Relaxed structures from a DFT study of gaseous Si(NSi2H6); name: (disilylamido)silicon

They can include metastable forms and fragments. An ion may have rearranged or come apart. Learned potentials proposed many of the starting structures.

The neutral form of Si(NSi2H6) (6 H, 1 N and 3 Si atoms, doublet), relaxed in ωB97X-D3(BJ):
10
pbc="F F F"
Si -1.301 -0.9 1.825
Si -0.871 -0.575 -1.099
N -0.356 -0.245 0.543
Si 1.078 0.718 0.808
H 0.074 0.121 -2.012
H -2.24 -0.06 -1.331
H -0.835 -2.028 -1.379
H 2.248 0.075 0.16
H 0.901 2.068 0.218
H 1.302 0.827 2.266

The cation of Si(NSi2H6) (6 H, 1 N and 3 Si atoms, charge +1, singlet), relaxed in ωB97X-D3(BJ):
10
pbc="F F F"
Si 0.281 1.607 -1.594
Si -1.527 0.275 0.359
N 0.076 0.461 -0.456
Si 1.467 -0.61 -0.027
H -2.357 1.326 -0.275
H -1.302 0.519 1.793
H -2.001 -1.084 0.053
H 2.554 -0.124 -0.91
H 1.753 -0.384 1.399
H 1.055 -1.987 -0.342

The anion of Si(NSi2H6) (6 H, 1 N and 3 Si atoms, charge -1, triplet), relaxed in ωB97X-D3(BJ):
10
pbc="F F F"
Si -0.146 0.525 -2.377
Si -1.436 0.399 0.354
N -0.035 0.123 -0.56
Si 1.457 -0.474 -0.017
H -1.881 1.824 0.347
H -1.214 0.039 1.793
H -2.61 -0.404 -0.099
H 2.59 0.475 -0.226
H 1.415 -0.755 1.456
H 1.861 -1.753 -0.672
